Relaxed structures from a DFT study of the (102)[010] symmetric tilt grain boundary in θ-CuAl2

They can include metastable forms and reference structures, such as a clean host or a free molecule. Learned potentials proposed many of the starting structures, and made any amorphous part.

One form of the boundary (96 Al and 48 Cu atoms), relaxed in r2SCAN:
144
Lattice="6.0014 0 0 0 12.9269 0 0 0 26.6925" pbc="T T T"
Al 0.861 6.032 0.073
Al 4.92 12.476 0.13
Cu 5.865 1.875 0.449
Cu 5.886 8.364 0.463
Al 4.975 4.252 0.711
Al 0.832 10.709 0.84
Al 1.92 3.23 1.161
Al 3.84 9.712 1.227
Cu 2.889 5.593 1.509
Cu 2.884 12.049 1.643
Al 1.928 7.911 1.903
Al 3.828 1.446 1.958
Al 4.922 6.893 2.297
Al 0.857 0.421 2.385
Cu 5.907 2.787 2.64
Cu 5.85 9.246 2.702
Al 0.835 5.134 3.018
Al 4.923 11.601 3.117
Al 3.861 4.064 3.187
Al 1.831 10.55 3.444
Cu 2.867 6.407 3.793
Cu 2.947 0.051 3.955
Al 3.738 8.756 4
Al 1.9 2.381 4.065
Al 5.159 1.305 4.538
Al 0.885 7.82 4.508
Cu 5.736 3.77 4.87
Cu 5.717 10.118 5.028
Al 4.968 6.11 5.116
Al 0.883 12.319 5.262
Al 3.03 4.333 5.647
Al 3.456 11.119 5.627
Cu 2.602 6.829 6.191
Al 3.132 1.077 6.279
Cu 1.37 2.755 6.479
Al 4.324 8.614 6.556
Al 1.399 9.464 6.684
Cu 5.871 0.729 7
Cu 0.259 7.22 6.98
Al 5.077 3.076 7.073
Al 1.097 4.988 7.48
Al 5.415 11.201 7.534
Al 4.164 5.856 7.9
Al 2.065 12.324 7.965
Cu 3.228 10.124 8.149
Cu 3.044 3.556 8.198
Al 2.226 7.656 8.605
Al 4.019 1.135 8.787
Al 1.037 2.179 8.953
Al 5.265 8.675 9.028
Cu 0.137 6.329 9.334
Cu 0.084 12.81 9.359
Al 1.129 10.443 9.696
Al 5.128 3.949 9.761
Al 2.159 4.989 10.114
Al 4.051 11.49 10.122
Cu 3.153 9.135 10.417
Cu 3.072 2.662 10.499
Al 2.126 0.329 10.835
Al 4.068 6.77 10.768
Al 1.082 7.792 11.193
Al 5.187 1.353 11.284
Cu 0.1 5.449 11.581
Cu 0.111 11.915 11.583
Al 5.166 9.579 11.904
Al 1.085 3.114 11.966
Al 2.178 10.59 12.309
Al 4.059 4.102 12.354
Cu 3.114 8.242 12.644
Cu 3.127 1.75 12.73
Al 2.162 5.885 13.007
Al 4.076 12.36 13.09
Al 5.14 6.895 13.42
Al 1.082 0.451 13.476
Cu 0.115 4.563 13.809
Cu 0.136 11.052 13.795
Al 1.027 8.675 14.057
Al 5.17 2.217 14.186
Al 4.081 9.697 14.507
Al 2.162 3.215 14.574
Cu 3.113 7.334 14.855
Cu 3.118 0.878 14.989
Al 4.073 5.016 15.249
Al 2.174 11.481 15.304
Al 1.079 6.034 15.643
Al 5.144 12.506 15.732
Cu 0.151 3.681 16.048
Cu 0.095 10.14 15.986
Al 5.167 7.793 16.364
Al 1.079 1.326 16.463
Al 2.14 8.863 16.533
Al 4.17 2.377 16.79
Cu 3.135 6.52 17.139
Al 2.263 4.171 17.346
Cu 3.055 12.876 17.301
Al 4.101 10.546 17.411
Al 5.116 5.106 17.854
Al 0.842 11.622 17.884
Cu 0.265 9.157 18.216
Cu 0.285 2.809 18.375
Al 1.033 6.817 18.462
Al 5.119 0.608 18.609
Al 2.546 1.808 18.973
Al 2.972 8.594 18.993
Cu 3.399 6.098 19.537
Al 2.87 11.85 19.625
Cu 4.631 10.172 19.825
Al 1.677 4.313 19.903
Al 4.603 3.463 20.03
Cu 5.742 5.707 20.327
Cu 0.131 12.198 20.347
Al 0.925 9.85 20.419
Al 4.905 7.939 20.826
Al 0.586 1.726 20.88
Al 1.837 7.071 21.246
Al 3.936 0.603 21.311
Cu 2.774 2.803 21.495
Cu 2.958 9.371 21.544
Al 3.775 5.271 21.951
Al 1.983 11.792 22.133
Al 4.964 10.748 22.299
Al 0.737 4.252 22.374
Cu 5.917 0.117 22.705
Cu 5.864 6.597 22.68
Al 4.873 2.484 23.043
Al 0.874 8.978 23.108
Al 1.951 1.437 23.469
Al 3.842 7.938 23.461
Cu 2.848 3.792 23.763
Cu 2.93 10.265 23.845
Al 1.934 6.157 24.114
Al 3.876 12.598 24.182
Al 4.92 5.135 24.539
Al 0.815 11.573 24.63
Cu 5.89 1.012 24.929
Cu 5.901 7.478 24.927
Al 0.835 3.348 25.251
Al 4.916 9.813 25.313
Al 3.824 2.336 25.655
Al 1.943 8.825 25.7
Cu 2.888 4.685 25.99
Cu 2.874 11.177 26.077
Al 1.925 0.566 26.436
Al 3.839 7.042 26.354

One form of the boundary (88 Al and 44 Cu atoms), relaxed in r2SCAN:
132
Lattice="6.0014 0 0 0 12.9269 0 0 0 24.3828" pbc="T T T"
Al 2.445 4.124 0.032
Al 0.555 10.588 0.032
Cu 1.516 0 0.383
Cu 1.485 6.463 0.383
Al 0.555 2.339 0.733
Al 2.445 8.803 0.733
Al 3.564 1.339 1.119
Al 5.438 7.802 1.119
Cu 4.507 3.673 1.496
Cu 4.495 10.137 1.496
Al 3.514 6.021 1.842
Al 5.488 12.484 1.842
Al 0.531 5.004 2.27
Al 2.47 11.468 2.27
Cu 1.569 0.903 2.607
Cu 1.432 7.366 2.607
Al 2.461 3.254 2.957
Al 0.54 9.718 2.957
Al 5.596 2.221 3.352
Al 3.406 8.684 3.352
Cu 4.471 4.57 3.729
Cu 4.531 11.034 3.729
Al 3.695 0.446 3.942
Al 5.307 6.909 3.942
Al 2.351 5.898 4.416
Al 0.649 12.362 4.416
Cu 1.689 1.857 4.904
Cu 1.311 8.321 4.904
Al 0.493 4.105 5.15
Al 2.507 10.569 5.15
Al 3.945 2.85 5.499
Al 5.057 9.313 5.499
Cu 4.191 5.297 6.072
Cu 4.811 11.761 6.072
Al 3.001 0.419 6.478
Al 0 1.141 6.478
Al 0 6.882 6.478
Al 3.001 7.604 6.478
Cu 1.81 5.297 6.885
Cu 1.19 11.761 6.885
Al 2.057 2.85 7.458
Al 0.944 9.313 7.458
Al 5.508 4.105 7.807
Al 3.494 10.569 7.807
Cu 4.312 1.857 8.052
Cu 4.69 8.321 8.052
Al 3.65 5.898 8.541
Al 5.352 12.362 8.541
Al 2.306 0.446 9.015
Al 0.695 6.909 9.015
Cu 1.53 4.57 9.228
Cu 1.47 11.034 9.228
Al 0.405 2.221 9.605
Al 2.595 8.684 9.605
Al 3.541 3.254 10
Al 5.461 9.718 10
Cu 4.433 0.903 10.35
Cu 4.569 7.366 10.35
Al 5.47 5.004 10.687
Al 3.532 11.468 10.687
Al 2.488 6.021 11.115
Al 0.513 12.484 11.115
Cu 1.495 3.673 11.461
Cu 1.506 10.137 11.461
Al 2.438 1.339 11.838
Al 0.563 7.802 11.838
Al 5.446 2.339 12.224
Al 3.556 8.803 12.224
Cu 4.486 0 12.574
Cu 4.517 6.463 12.574
Al 3.556 4.124 12.924
Al 5.446 10.588 12.924
Al 0.563 5.125 13.31
Al 2.438 11.588 13.31
Cu 1.506 2.79 13.688
Cu 1.495 9.254 13.688
Al 0.513 0.443 14.034
Al 2.488 6.906 14.034
Al 3.532 1.459 14.461
Al 5.47 7.923 14.461
Cu 4.569 5.561 14.798
Cu 4.433 12.024 14.798
Al 5.461 3.209 15.149
Al 3.541 9.673 15.149
Al 2.595 4.243 15.543
Al 0.405 10.706 15.543
Cu 1.47 1.893 15.921
Cu 1.53 8.357 15.921
Al 0.695 6.018 16.133
Al 2.306 12.481 16.133
Al 5.352 0.565 16.608
Al 3.65 7.029 16.608
Cu 4.69 4.606 17.096
Cu 4.312 11.07 17.096
Al 3.494 2.358 17.342
Al 5.508 8.822 17.342
Al 0.944 3.614 17.69
Al 2.057 10.077 17.69
Cu 1.19 1.166 18.263
Cu 1.81 7.63 18.263
Al 3.001 5.323 18.67
Al 0 6.045 18.67
Al 0 11.786 18.67
Al 3.001 12.508 18.67
Cu 4.811 1.166 19.076
Cu 4.191 7.63 19.076
Al 5.057 3.614 19.65
Al 3.945 10.077 19.65
Al 2.507 2.358 19.998
Al 0.493 8.822 19.998
Cu 1.311 4.606 20.244
Cu 1.689 11.07 20.244
Al 0.649 0.565 20.732
Al 2.351 7.029 20.732
Al 5.307 6.018 21.207
Al 3.695 12.481 21.207
Cu 4.531 1.893 21.419
Cu 4.471 8.357 21.419
Al 3.406 4.243 21.796
Al 5.596 10.706 21.796
Al 0.54 3.209 22.191
Al 2.461 9.673 22.191
Cu 1.432 5.561 22.541
Cu 1.569 12.024 22.541
Al 2.47 1.459 22.878
Al 0.531 7.923 22.878
Al 5.488 0.443 23.306
Al 3.514 6.906 23.306
Cu 4.495 2.79 23.652
Cu 4.507 9.254 23.652
Al 5.438 5.125 24.03
Al 3.564 11.588 24.03

One form of the boundary (88 Al and 44 Cu atoms), relaxed in r2SCAN:
132
Lattice="6.0014 0 0 0 12.9269 0 0 0 24.3829" pbc="T T T"
Al 2.445 4.124 0.051
Al 0.555 10.588 0.051
Cu 1.516 0 0.401
Cu 1.485 6.463 0.401
Al 0.555 2.339 0.752
Al 2.445 8.803 0.752
Al 3.564 1.339 1.137
Al 5.438 7.802 1.137
Cu 4.507 3.673 1.515
Cu 4.495 10.137 1.515
Al 3.514 6.021 1.861
Al 5.488 12.484 1.861
Al 0.531 5.004 2.288
Al 2.47 11.468 2.288
Cu 1.569 0.903 2.626
Cu 1.432 7.366 2.626
Al 2.461 3.254 2.976
Al 0.54 9.718 2.976
Al 5.596 2.221 3.37
Al 3.406 8.684 3.37
Cu 4.471 4.57 3.748
Cu 4.531 11.034 3.748
Al 3.695 0.446 3.96
Al 5.307 6.909 3.96
Al 2.351 5.898 4.435
Al 0.649 12.362 4.435
Cu 1.689 1.857 4.923
Cu 1.311 8.321 4.923
Al 0.493 4.105 5.169
Al 2.507 10.569 5.169
Al 3.945 2.85 5.517
Al 5.057 9.313 5.517
Cu 4.191 5.297 6.09
Cu 4.811 11.761 6.09
Al 3.001 0.419 6.497
Al 0 1.141 6.497
Al 0 6.882 6.497
Al 3.001 7.604 6.497
Cu 1.81 5.297 6.904
Cu 1.19 11.761 6.904
Al 2.057 2.85 7.477
Al 0.944 9.313 7.477
Al 5.508 4.105 7.825
Al 3.494 10.569 7.825
Cu 4.312 1.857 8.071
Cu 4.69 8.321 8.071
Al 3.65 5.898 8.559
Al 5.352 12.362 8.559
Al 2.306 0.446 9.034
Al 0.694 6.909 9.034
Cu 1.53 4.57 9.246
Cu 1.47 11.034 9.246
Al 0.405 2.221 9.624
Al 2.595 8.684 9.624
Al 3.541 3.254 10.018
Al 5.461 9.718 10.018
Cu 4.433 0.903 10.368
Cu 4.569 7.366 10.368
Al 5.47 5.004 10.706
Al 3.532 11.468 10.706
Al 2.488 6.021 11.133
Al 0.513 12.484 11.133
Cu 1.495 3.673 11.479
Cu 1.506 10.137 11.479
Al 2.438 1.339 11.857
Al 0.563 7.802 11.857
Al 5.446 2.339 12.242
Al 3.556 8.803 12.242
Cu 4.486 0 12.593
Cu 4.517 6.463 12.593
Al 3.556 4.124 12.943
Al 5.446 10.588 12.943
Al 0.563 5.125 13.329
Al 2.438 11.588 13.329
Cu 1.506 2.79 13.706
Cu 1.495 9.254 13.706
Al 0.513 0.443 14.052
Al 2.488 6.906 14.052
Al 3.532 1.459 14.48
Al 5.47 7.923 14.48
Cu 4.569 5.561 14.817
Cu 4.433 12.024 14.817
Al 5.461 3.209 15.167
Al 3.541 9.673 15.167
Al 2.595 4.243 15.562
Al 0.405 10.706 15.562
Cu 1.47 1.893 15.939
Cu 1.53 8.357 15.939
Al 0.694 6.018 16.152
Al 2.306 12.481 16.152
Al 5.352 0.565 16.626
Al 3.65 7.029 16.626
Cu 4.69 4.606 17.114
Cu 4.312 11.069 17.114
Al 3.494 2.358 17.36
Al 5.508 8.821 17.36
Al 0.944 3.614 17.709
Al 2.057 10.077 17.709
Cu 1.19 1.166 18.282
Cu 1.81 7.63 18.282
Al 3.001 5.323 18.688
Al 0 6.045 18.688
Al 0 11.786 18.688
Al 3.001 12.508 18.688
Cu 4.811 1.166 19.095
Cu 4.191 7.63 19.095
Al 5.057 3.614 19.668
Al 3.945 10.077 19.668
Al 2.507 2.358 20.017
Al 0.493 8.821 20.017
Cu 1.311 4.606 20.262
Cu 1.689 11.069 20.262
Al 0.649 0.565 20.751
Al 2.351 7.029 20.751
Al 5.307 6.018 21.225
Al 3.695 12.481 21.225
Cu 4.531 1.893 21.438
Cu 4.471 8.357 21.438
Al 3.406 4.243 21.815
Al 5.596 10.706 21.815
Al 0.54 3.209 22.21
Al 2.461 9.673 22.21
Cu 1.432 5.561 22.56
Cu 1.569 12.024 22.56
Al 2.47 1.459 22.897
Al 0.531 7.923 22.897
Al 5.488 0.443 23.325
Al 3.514 6.906 23.325
Cu 4.495 2.79 23.671
Cu 4.507 9.254 23.671
Al 5.438 5.125 24.048
Al 3.564 11.588 24.048

One form of the boundary (88 Al and 44 Cu atoms), relaxed in r2SCAN:
132
Lattice="6.0014 0 0 0 12.9269 0 0 0 24.5125" pbc="T T T"
Al 3.684 0.898 0.008
Cu 4.64 3.252 0.314
Cu 4.654 9.724 0.372
Al 3.711 5.62 0.643
Al 5.612 12.052 0.754
Al 0.694 4.601 1.063
Al 2.603 11.049 1.143
Cu 1.659 6.942 1.438
Cu 1.643 0.475 1.494
Al 2.582 2.808 1.807
Al 0.692 9.271 1.854
Al 5.585 1.79 2.206
Al 3.656 8.291 2.205
Cu 4.655 4.154 2.487
Cu 4.641 10.607 2.623
Al 3.692 0.037 2.928
Al 5.61 6.532 2.866
Al 2.656 5.44 3.243
Al 0.732 11.905 3.362
Cu 1.631 7.811 3.711
Cu 1.619 1.42 3.771
Al 0.699 3.744 3.911
Al 2.631 10.115 4.133
Al 3.666 2.805 4.382
Al 5.6 9.081 4.478
Cu 4.774 5.118 4.692
Al 3.711 7.301 4.91
Cu 4.663 11.533 4.892
Al 5.524 0.941 4.959
Al 2.774 0.118 5.506
Al 1.027 6.051 5.472
Al 0.718 10.88 6.04
Cu 1.756 8.521 6.132
Al 1.481 2.482 6.238
Cu 2.936 4.423 6.182
Cu 4.181 2.061 6.793
Cu 4.441 8.596 6.839
Al 5.281 4.378 6.886
Al 3.373 10.79 6.851
Al 3.215 6.501 7.458
Al 5.25 12.729 7.487
Al 0.37 7.307 7.896
Cu 1.322 4.984 8.023
Al 2.278 0.839 8.103
Cu 1.38 11.522 8.202
Al 0.335 2.617 8.638
Al 2.291 9.07 8.586
Al 3.328 3.614 8.772
Al 5.364 10.078 8.779
Cu 4.353 7.772 9.231
Cu 4.365 1.323 9.267
Al 5.274 5.349 9.616
Al 3.471 11.824 9.658
Al 2.266 6.431 10.026
Al 0.427 0.012 10.096
Cu 1.367 4.104 10.371
Cu 1.354 10.567 10.39
Al 0.381 8.221 10.705
Al 2.345 1.784 10.78
Al 3.432 9.224 11.126
Al 5.29 2.773 11.186
Cu 4.36 0.425 11.519
Cu 4.347 6.876 11.467
Al 3.387 4.531 11.838
Al 5.318 11.015 11.852
Al 0.369 5.52 12.226
Al 2.318 12.029 12.264
Cu 1.347 3.203 12.629
Cu 1.362 9.675 12.57
Al 2.29 7.307 12.9
Al 0.389 0.875 13.01
Al 5.307 8.326 13.319
Al 3.399 1.878 13.399
Cu 4.342 5.985 13.694
Cu 4.358 12.452 13.75
Al 5.309 3.656 14.11
Al 3.42 10.119 14.063
Al 2.346 4.636 14.462
Al 0.416 11.137 14.463
Cu 1.347 8.773 14.744
Cu 1.36 2.32 14.879
Al 0.392 6.395 15.123
Al 2.309 12.89 15.184
Al 3.345 7.487 15.499
Al 5.269 1.022 15.619
Cu 4.37 5.116 15.967
Cu 4.383 11.507 16.027
Al 5.302 9.183 16.167
Al 3.371 2.812 16.39
Al 2.335 10.122 16.638
Al 0.401 3.846 16.734
Cu 1.227 7.809 16.948
Cu 1.338 1.393 17.148
Al 2.29 5.626 17.166
Al 0.478 11.986 17.215
Al 4.974 6.876 17.728
Al 3.227 12.809 17.762
Al 5.283 2.047 18.296
Cu 4.246 4.406 18.389
Cu 3.065 8.504 18.438
Al 4.52 10.445 18.494
Cu 1.821 10.866 19.05
Al 2.629 2.137 19.107
Cu 1.561 4.331 19.095
Al 0.72 8.549 19.142
Al 0.751 0.198 19.744
Al 2.786 6.426 19.714
Al 5.631 5.62 20.152
Cu 4.68 7.943 20.28
Al 3.723 12.088 20.359
Cu 4.621 1.405 20.458
Al 3.71 3.857 20.842
Al 5.666 10.31 20.894
Al 0.638 2.848 21.036
Al 2.673 9.313 21.028
Cu 1.648 5.155 21.487
Cu 1.636 11.604 21.523
Al 2.53 1.103 21.914
Al 0.727 7.578 21.872
Al 3.735 6.496 22.282
Al 5.574 12.915 22.352
Cu 4.647 2.36 22.646
Cu 4.634 8.823 22.628
Al 5.62 4.706 22.961
Al 3.656 11.143 23.036
Al 2.569 3.703 23.382
Al 0.711 10.154 23.442
Cu 1.654 6.051 23.724
Cu 1.642 12.502 23.775
Al 0.684 1.912 24.108
Al 2.614 8.395 24.094
Al 5.632 7.407 24.483

The cleaved cell (88 Al and 44 Cu atoms), relaxed in r2SCAN:
132
Lattice="6.0014 0 0 0 12.9269 0 0 0 37.3828" pbc="T T F"
Al 2.26 2.786 6.942
Al 0.742 9.249 6.942
Al 5.463 3.998 7.271
Al 3.539 10.462 7.271
Cu 4.445 1.766 7.473
Cu 4.558 8.229 7.473
Al 3.64 5.845 7.876
Al 5.362 12.309 7.876
Al 2.452 0.357 8.216
Al 0.549 6.82 8.216
Cu 1.55 4.576 8.496
Cu 1.451 11.04 8.496
Al 0.546 2.114 9.004
Al 2.455 8.577 9.004
Al 3.569 3.268 9.376
Al 5.434 9.731 9.376
Cu 4.465 0.893 9.73
Cu 4.537 7.356 9.73
Al 5.51 5.002 10.062
Al 3.493 11.466 10.062
Al 2.479 5.983 10.443
Al 0.522 12.447 10.443
Cu 1.514 3.664 10.814
Cu 1.488 10.127 10.814
Al 2.427 1.306 11.172
Al 0.574 7.769 11.172
Al 5.466 2.337 11.576
Al 3.537 8.801 11.576
Cu 4.483 0.005 11.946
Cu 4.519 6.469 11.946
Al 3.561 4.121 12.269
Al 5.442 10.585 12.269
Al 0.565 5.097 12.665
Al 2.436 11.56 12.665
Cu 1.523 2.767 13.046
Cu 1.478 9.23 13.046
Al 0.514 0.435 13.383
Al 2.487 6.898 13.383
Al 3.537 1.454 13.818
Al 5.466 7.917 13.818
Cu 4.569 5.551 14.153
Cu 4.433 12.014 14.153
Al 5.478 3.202 14.494
Al 3.524 9.665 14.494
Al 2.596 4.227 14.89
Al 0.406 10.69 14.89
Cu 1.474 1.878 15.277
Cu 1.527 8.342 15.277
Al 0.693 6.006 15.485
Al 2.308 12.469 15.485
Al 5.348 0.553 15.957
Al 3.654 7.017 15.957
Cu 4.693 4.592 16.431
Cu 4.309 11.056 16.431
Al 3.497 2.343 16.693
Al 5.506 8.807 16.693
Al 0.953 3.602 17.045
Al 2.048 10.065 17.045
Cu 1.188 1.147 17.611
Cu 1.813 7.61 17.611
Al 3.012 5.299 18.021
Al 5.995 6.031 18.017
Al 5.991 11.763 18.021
Al 3.008 12.495 18.017
Cu 4.814 1.15 18.435
Cu 4.189 7.614 18.435
Al 5.059 3.598 18.994
Al 3.944 10.061 18.994
Al 2.518 2.342 19.338
Al 0.483 8.806 19.338
Cu 1.311 4.587 19.584
Cu 1.69 11.051 19.584
Al 0.66 0.551 20.077
Al 2.341 7.015 20.077
Al 5.305 6.007 20.545
Al 3.697 12.47 20.545
Cu 4.536 1.882 20.773
Cu 4.467 8.346 20.773
Al 3.407 4.236 21.145
Al 5.596 10.699 21.145
Al 0.537 3.2 21.542
Al 2.465 9.663 21.542
Cu 1.424 5.547 21.877
Cu 1.577 12.01 21.877
Al 2.459 1.447 22.21
Al 0.542 7.91 22.21
Al 5.489 0.427 22.647
Al 3.514 6.891 22.647
Cu 4.477 2.772 22.997
Cu 4.525 9.235 22.997
Al 5.444 5.111 23.378
Al 3.559 11.575 23.378
Al 2.433 4.121 23.761
Al 0.568 10.584 23.761
Cu 1.493 6.46 24.094
Cu 1.508 12.924 24.094
Al 0.536 2.324 24.468
Al 2.465 8.787 24.468
Al 3.538 1.324 24.874
Al 5.465 7.787 24.874
Cu 4.488 3.654 25.214
Cu 4.514 10.117 25.214
Al 3.569 6.016 25.529
Al 5.433 12.479 25.529
Al 0.54 4.976 25.982
Al 2.461 11.439 25.982
Cu 1.523 0.906 26.319
Cu 1.478 7.369 26.319
Al 2.461 3.2 26.756
Al 0.54 9.664 26.756
Al 5.482 2.202 27.086
Al 3.521 8.665 27.086
Cu 4.509 4.519 27.458
Cu 4.493 10.982 27.458
Al 3.558 0.426 27.751
Al 5.445 6.889 27.751
Al 2.449 5.836 27.987
Al 0.553 12.299 27.987
Cu 1.477 1.777 28.671
Cu 1.524 8.24 28.671
Al 0.475 4.09 29.016
Al 2.526 10.553 29.016
Al 3.266 3.359 29.518
Al 5.737 9.822 29.518
Cu 4.482 5.492 29.705
Cu 4.521 11.955 29.705
Al 5.362 1.323 29.817
Al 3.64 7.787 29.817
Cu 2.068 5.624 30.304
Cu 0.933 12.088 30.304
Al 2.831 0.664 30.441
Al 0.17 7.128 30.441

The cleaved cell (88 Al and 44 Cu atoms), relaxed in r2SCAN:
132
Lattice="6.0014 0 0 0 12.9269 0 0 0 37.3828" pbc="T T F"
Al 2.571 3.028 6.615
Al 5.303 4.106 7.066
Al 3.715 10.625 7.081
Cu 4.545 1.786 7.171
Cu 4.424 8.274 7.169
Al 3.453 5.979 7.509
Al 5.617 12.465 7.527
Al 2.561 0.387 7.83
Al 0.434 6.859 7.879
Cu 1.476 4.583 8.143
Cu 1.584 11.106 8.205
Al 2.35 8.647 8.5
Al 0.621 2.144 8.595
Al 5.567 9.697 8.875
Al 3.582 3.269 9.148
Cu 4.527 0.904 9.413
Cu 4.442 7.39 9.405
Al 5.482 5.059 9.749
Al 3.591 11.458 9.77
Al 2.418 6.017 10.103
Al 0.562 12.464 10.139
Cu 1.485 10.135 10.441
Cu 1.502 3.672 10.464
Al 2.453 1.313 10.842
Al 0.512 7.794 10.808
Al 5.486 2.35 11.243
Al 3.502 8.816 11.216
Cu 4.496 0.013 11.619
Cu 4.48 6.488 11.611
Al 3.555 4.13 11.93
Al 5.425 10.577 11.922
Al 0.548 5.113 12.318
Al 2.428 11.572 12.315
Cu 1.526 2.785 12.708
Cu 1.453 9.239 12.681
Al 0.522 0.443 13.041
Al 2.464 6.914 13.047
Al 3.539 1.462 13.487
Al 5.448 7.925 13.478
Cu 4.557 5.562 13.809
Cu 4.429 12.018 13.817
Al 3.507 9.674 14.14
Al 5.478 3.213 14.155
Al 0.404 10.699 14.539
Al 2.584 4.24 14.555
Cu 1.473 1.889 14.938
Cu 1.512 8.358 14.929
Al 2.304 12.478 15.139
Al 0.685 6.017 15.15
Al 5.343 0.566 15.612
Al 3.64 7.029 15.618
Cu 4.689 4.605 16.08
Cu 4.306 11.064 16.086
Al 3.497 2.362 16.354
Al 5.497 8.819 16.353
Al 0.944 3.615 16.7
Al 2.053 10.062 16.701
Cu 1.182 1.155 17.268
Cu 1.79 7.61 17.264
Al 3.01 5.307 17.676
Al 5.969 6.042 17.679
Al 0.007 11.767 17.662
Al 2.996 12.497 17.674
Cu 4.807 1.147 18.09
Cu 4.167 7.635 18.089
Al 5.049 3.6 18.655
Al 3.952 10.081 18.656
Al 2.512 2.342 18.999
Al 0.475 8.809 18.992
Cu 1.302 4.589 19.23
Cu 1.691 11.051 19.248
Al 0.651 0.547 19.733
Al 2.331 7.013 19.731
Al 5.299 6.003 20.208
Al 3.694 12.474 20.204
Cu 4.531 1.878 20.429
Cu 4.459 8.345 20.425
Al 3.402 4.227 20.803
Al 5.596 10.705 20.803
Al 0.528 3.199 21.191
Al 2.465 9.67 21.212
Cu 1.425 5.544 21.529
Cu 1.577 12.017 21.536
Al 2.457 1.448 21.874
Al 0.536 7.909 21.864
Al 5.492 0.427 22.31
Al 3.517 6.888 22.303
Cu 4.526 9.243 22.64
Cu 4.477 2.762 22.658
Al 5.437 5.099 23.025
Al 3.567 11.588 23.037
Al 2.425 4.104 23.412
Al 0.555 10.595 23.416
Cu 1.485 6.449 23.744
Cu 1.511 0.004 23.762
Al 0.532 2.323 24.132
Al 2.46 8.794 24.097
Al 3.541 1.313 24.547
Al 5.444 7.781 24.502
Cu 4.482 3.652 24.874
Cu 4.503 10.115 24.864
Al 3.554 6.001 25.175
Al 5.467 12.474 25.238
Al 0.541 4.972 25.631
Al 2.463 11.455 25.633
Cu 1.468 7.358 25.939
Cu 1.511 0.907 26.003
Al 0.547 9.677 26.337
Al 2.449 3.222 26.394
Al 3.515 8.656 26.724
Al 5.469 2.213 26.758
Cu 4.505 4.543 27.105
Cu 4.522 10.99 27.092
Al 3.56 0.437 27.396
Al 5.418 6.896 27.41
Al 2.447 5.873 27.672
Al 0.603 12.329 27.79
Cu 1.468 8.231 28.203
Cu 1.471 1.823 28.318
Al 2.555 10.529 28.575
Al 0.446 4.078 28.678
Al 5.452 9.579 29.044
Al 3.336 3.265 29.132
Cu 4.557 11.932 29.326
Cu 4.44 5.477 29.36
Al 5.298 1.313 29.476
Al 3.488 7.722 29.655
Al 2.562 0.312 29.954
Cu 2.08 5.435 29.994
Al 0.167 7.025 30.09
Cu 0.849 11.463 30.116
Al 1.544 9.176 30.768
